Relaxed structures from a DFT study of an adlayer of CH on Si-terminated NbSi2(10-12)

They can include metastable forms and reference structures, such as a clean host or a free molecule. Learned potentials proposed many of the starting structures, and made any amorphous part.

A slab (C18H18Nb27Si60), relaxed in rev-vdW-DF2 with the first 45 atoms held:
123
Lattice="14.3393 0 0 -4.658 10.7008 0 0 0 22.5" pbc="T T F"
Si 10.837 1.617 6
Si 6.56 2.243 6.037
Si -0.275 5.184 6
Si 9.787 5.81 6.037
Si 2.952 8.751 6
Si -1.325 9.377 6.037
Si 13.782 0.504 6.487
Si 2.67 4.071 6.487
Si 5.897 7.638 6.487
Nb 8.364 0.541 6.881
Si 4.105 1.081 6.863
Nb 11.592 4.108 6.881
Si 7.332 4.648 6.863
Nb 0.479 7.674 6.881
Si 10.559 8.215 6.863
Nb 0.284 2.986 7.313
Nb 3.511 6.553 7.313
Nb 6.738 10.12 7.313
Nb 1.702 0.082 7.744
Nb 4.929 3.648 7.744
Nb 8.156 7.215 7.744
Si 9.119 3.031 7.763
Si -1.993 6.598 7.763
Si 1.234 10.165 7.763
Si 12.238 1.901 8.138
Si 1.126 5.468 8.138
Si 4.353 9.035 8.138
Si 6.803 2.023 8.588
Si 2.526 2.649 8.626
Si 10.03 5.59 8.588
Si 5.753 6.216 8.626
Si -1.082 9.157 8.588
Si 8.981 9.783 8.626
Si 9.748 0.911 9.076
Si -1.364 4.478 9.076
Si 1.863 8.045 9.076
Nb 4.331 0.947 9.47
Si 0.071 1.487 9.451
Nb 7.558 4.514 9.47
Si 3.298 5.054 9.451
Nb 10.785 8.081 9.47
Si 6.525 8.621 9.451
Nb 10.589 3.393 9.901
Nb -0.523 6.96 9.901
Nb 2.704 10.526 9.901
Si 5.104 3.405 10.334
Si 8.307 7.011 10.337
Nb 4.119 7.614 10.349
Si -2.787 10.537 10.318
Nb 12.003 0.516 10.366
Nb 0.87 4.063 10.356
Si 8.177 2.322 10.735
Si 0.33 9.457 10.703
Si 11.419 5.834 10.797
Si 2.799 2.383 11.097
Si 6.036 5.984 11.192
Si 1.723 6.634 11.152
Si 9.22 9.585 11.208
Si 5.008 10.088 11.202
Si 12.873 3.028 11.265
Si 8.944 4.84 11.544
Si 5.783 1.267 11.702
Si -2.158 8.399 11.651
Si 2.504 8.984 11.913
Si 10.311 1.873 11.962
Nb 0.445 1.332 12.078
Nb 3.43 4.856 12.091
Si -0.792 5.511 12.183
Nb 6.811 8.435 12.176
Nb 3.412 0.162 12.442
Nb 9.819 7.344 12.468
Nb 6.395 3.783 12.563
Nb 8.085 0.805 12.809
Si 12.348 0.551 12.946
Si 1.084 3.879 12.94
Si 4.019 7.213 12.962
Nb 0.185 8.226 12.976
Nb 11.112 4.294 13.08
Si 4.147 2.53 13.26
Si -3.513 9.691 13.253
C 5.041 5.242 13.601
C 7.865 7.308 13.645
C 2.071 9.477 13.648
C 1.727 0.715 13.663
C 9.881 2.374 13.746
C 2.535 6.34 13.676
Si 8.393 5.557 13.801
Si 5.156 9.898 13.763
Si -0.944 3.144 13.89
H 5.774 5.986 13.921
C -0.888 6.575 13.856
C 6.963 9.972 13.922
C 13.552 1.363 14.014
Si -2.663 6.979 14.044
C 5.149 8.117 13.99
C 2.744 3.535 14.095
H 1.543 6.641 14.057
Si 6.138 0.396 14.33
C 10.206 5.743 14.353
H 2.614 8.907 14.418
C -0.662 9.625 14.406
H 10.492 1.817 14.47
Si 8.195 2.684 14.524
C 10.644 8.423 14.507
C 4.37 0.249 14.721
H 1.689 0.892 14.749
C 7.441 4.287 14.66
Si 3.518 5.11 14.732
H -0.445 6.025 14.704
H 7.914 7.711 14.675
H 2.221 2.835 14.762
C 12.108 3.956 14.828
H 13.804 0.84 14.941
H 5.618 7.713 14.891
H 7.412 9.68 14.879
H -1.527 9.256 14.982
C 7.551 1.131 15.192
H 10.097 5.923 15.441
H 10.005 8.437 15.395
H 3.865 0.819 15.511
H 6.762 4.526 15.481
H 8.137 0.512 15.884
H 11.969 4.056 15.91

A slab (C18H18Nb27Si60), relaxed in rev-vdW-DF2 with the first 45 atoms held:
123
Lattice="14.3393 0 0 -4.658 10.7008 0 0 0 22.5" pbc="T T F"
Si 10.837 1.617 6
Si 6.56 2.243 6.037
Si -0.275 5.184 6
Si 9.787 5.81 6.037
Si 2.952 8.751 6
Si -1.325 9.377 6.037
Si 13.782 0.504 6.487
Si 2.67 4.071 6.487
Si 5.897 7.638 6.487
Nb 8.364 0.541 6.881
Si 4.105 1.081 6.863
Nb 11.592 4.108 6.881
Si 7.332 4.648 6.863
Nb 0.479 7.674 6.881
Si 10.559 8.215 6.863
Nb 0.284 2.986 7.313
Nb 3.511 6.553 7.313
Nb 6.738 10.12 7.313
Nb 1.702 0.082 7.744
Nb 4.929 3.648 7.744
Nb 8.156 7.215 7.744
Si 9.119 3.031 7.763
Si -1.993 6.598 7.763
Si 1.234 10.165 7.763
Si 12.238 1.901 8.138
Si 1.126 5.468 8.138
Si 4.353 9.035 8.138
Si 6.803 2.023 8.588
Si 2.526 2.649 8.626
Si 10.03 5.59 8.588
Si 5.753 6.216 8.626
Si -1.082 9.157 8.588
Si 8.981 9.783 8.626
Si 9.748 0.911 9.076
Si -1.364 4.478 9.076
Si 1.863 8.045 9.076
Nb 4.331 0.947 9.47
Si 0.071 1.487 9.451
Nb 7.558 4.514 9.47
Si 3.298 5.054 9.451
Nb 10.785 8.081 9.47
Si 6.525 8.621 9.451
Nb 10.589 3.393 9.901
Nb -0.523 6.96 9.901
Nb 2.704 10.526 9.901
Si 5.109 3.433 10.306
Si 8.336 7 10.306
Si -2.776 10.567 10.306
Nb 11.988 0.47 10.36
Nb 0.876 4.037 10.361
Nb 4.103 7.604 10.361
Si 8.202 2.278 10.751
Si 11.429 5.845 10.751
Si 0.317 9.412 10.751
Si 2.827 2.44 11.157
Si 6.054 6.008 11.157
Si 9.281 9.574 11.157
Si 12.796 2.961 11.284
Si 1.684 6.528 11.284
Si 4.911 10.095 11.284
Si 5.749 1.286 11.621
Si 8.976 4.853 11.621
Si -2.136 8.42 11.621
Nb 0.368 1.303 12.073
Si 10.349 1.935 12.054
Nb 3.596 4.87 12.074
Si -0.763 5.502 12.054
Nb 6.823 8.437 12.073
Si 2.464 9.069 12.054
Nb 3.369 0.205 12.512
Nb 6.596 3.772 12.512
Nb 9.823 7.339 12.512
Si 12.013 0.128 12.919
Si 0.901 3.695 12.919
Si 4.128 7.262 12.919
Nb 8.041 0.959 13.06
Nb 11.269 4.526 13.059
Nb 0.156 8.093 13.059
Si 4.383 2.605 13.224
Si 7.611 6.172 13.225
Si -3.503 9.739 13.224
C 1.642 0.774 13.7
C 4.869 4.341 13.701
C 8.096 7.908 13.701
Si -1.161 2.679 13.776
C 9.966 2.667 13.769
C -1.145 6.233 13.769
Si 2.066 6.245 13.776
C 2.081 9.8 13.768
Si 5.293 9.812 13.776
C 13.242 0.871 13.969
C 2.129 4.438 13.969
C 5.356 8.005 13.969
Si 8.421 3.419 14.403
Si -2.691 6.986 14.402
Si 0.536 10.553 14.403
C 4.154 1.347 14.474
C 7.094 2.197 14.454
C 7.381 4.913 14.474
C 10.321 5.765 14.452
C 10.608 8.481 14.474
C -0.791 9.332 14.452
H 10.476 2.107 14.562
H -0.636 5.673 14.563
H 2.591 9.24 14.562
C 9.083 0.265 14.775
H 1.561 0.984 14.776
C 12.31 3.832 14.775
H 4.788 4.551 14.776
C 1.197 7.399 14.775
H 8.015 8.119 14.776
H 13.595 0.445 14.914
H 2.483 4.011 14.914
H 5.71 7.578 14.914
H 6.296 2.27 15.196
H 9.524 5.838 15.196
H -1.589 9.405 15.195
H 3.483 1.411 15.336
H 6.71 4.978 15.335
H 9.937 8.544 15.336
H 9.117 0.532 15.835
H 12.343 4.099 15.835
H 1.231 7.665 15.835

A slab (C18H18Nb27Si60), relaxed in rev-vdW-DF2 with the first 45 atoms held:
123
Lattice="14.3393 0 0 -4.658 10.7008 0 0 0 22.5" pbc="T T F"
Si 10.837 1.617 6
Si 6.56 2.243 6.037
Si -0.275 5.184 6
Si 9.787 5.81 6.037
Si 2.952 8.751 6
Si -1.325 9.377 6.037
Si 13.782 0.504 6.487
Si 2.67 4.071 6.487
Si 5.897 7.638 6.487
Nb 8.364 0.541 6.881
Si 4.105 1.081 6.863
Nb 11.592 4.108 6.881
Si 7.332 4.648 6.863
Nb 0.479 7.674 6.881
Si 10.559 8.215 6.863
Nb 0.284 2.986 7.313
Nb 3.511 6.553 7.313
Nb 6.738 10.12 7.313
Nb 1.702 0.082 7.744
Nb 4.929 3.648 7.744
Nb 8.156 7.215 7.744
Si 9.119 3.031 7.763
Si -1.993 6.598 7.763
Si 1.234 10.165 7.763
Si 12.238 1.901 8.138
Si 1.126 5.468 8.138
Si 4.353 9.035 8.138
Si 6.803 2.023 8.588
Si 2.526 2.649 8.626
Si 10.03 5.59 8.588
Si 5.753 6.216 8.626
Si -1.082 9.157 8.588
Si 8.981 9.783 8.626
Si 9.748 0.911 9.076
Si -1.364 4.478 9.076
Si 1.863 8.045 9.076
Nb 4.331 0.947 9.47
Si 0.071 1.487 9.451
Nb 7.558 4.514 9.47
Si 3.298 5.054 9.451
Nb 10.785 8.081 9.47
Si 6.525 8.621 9.451
Nb 10.589 3.393 9.901
Nb -0.523 6.96 9.901
Nb 2.704 10.526 9.901
Si 5.083 3.435 10.3
Nb 0.89 4.046 10.345
Si 8.296 7.023 10.314
Si -2.743 10.569 10.327
Nb 11.981 0.472 10.368
Nb 4.103 7.671 10.366
Si 8.213 2.295 10.702
Si 11.421 5.844 10.73
Si 0.322 9.401 10.737
Si 9.274 9.573 11.139
Si 2.844 2.46 11.191
Si 5.951 6.014 11.217
Si 12.832 2.912 11.258
Si 1.748 6.598 11.284
Si 4.917 10.212 11.272
Si 5.707 1.287 11.588
Si 8.993 4.902 11.582
Si -2.13 8.396 11.611
Si -0.76 5.372 11.989
Nb 0.433 1.237 12.107
Si 10.325 1.968 12.119
Nb 3.573 4.897 12.063
Nb 6.806 8.523 12.056
Si 2.477 9.137 12.122
Nb 6.638 3.74 12.415
Nb 3.463 0.231 12.536
Nb 9.743 7.317 12.537
Si 0.919 3.634 12.877
Si 11.884 0.251 13.028
Nb 7.838 0.999 12.961
Nb 11.322 4.421 13
Si 4.374 7.749 12.997
Nb 0.198 7.898 13.128
Si 7.4 6.277 13.225
Si 4.397 2.86 13.323
Si -3.393 9.653 13.307
C 1.737 0.69 13.739
C -1.115 6.088 13.731
C 8.038 8.017 13.693
Si -1.107 2.611 13.775
C 9.714 2.631 13.804
C 4.038 6.207 13.849
C 13.355 0.801 13.908
C 6.525 2.356 14.037
C 2.154 4.221 14.014
Si 8.919 4.272 13.977
Si 2.256 6.04 14.095
Si -2.736 6.828 14.141
C 5.458 8.677 14.082
C -0.185 9.641 14.115
Si 5.225 10.446 14.12
Si 5.633 0.37 14.347
C 7.22 4.867 14.351
C 10.097 5.723 14.403
C 4.164 1.529 14.497
C -3.585 8.371 14.546
H -0.664 5.537 14.56
H 10.251 2.197 14.658
C 12.252 3.701 14.736
H 4.669 5.929 14.702
H 1.599 0.949 14.797
C 1.217 7.362 14.775
H 8.007 8.215 14.773
H 13.662 0.384 14.874
H 2.455 3.643 14.895
H 2.672 9.341 14.859
H 5.793 8.12 14.963
C 2.617 10.431 15
H 6.555 2.615 15.111
H -0.74 9.477 15.061
C 8.48 0.434 15.173
H 6.698 4.791 15.308
H 3.55 1.498 15.4
H 9.733 6.036 15.396
H 10.098 8.435 15.42
H 8.5 1.426 15.63
H 12.147 3.869 15.812
H 1.409 7.694 15.803
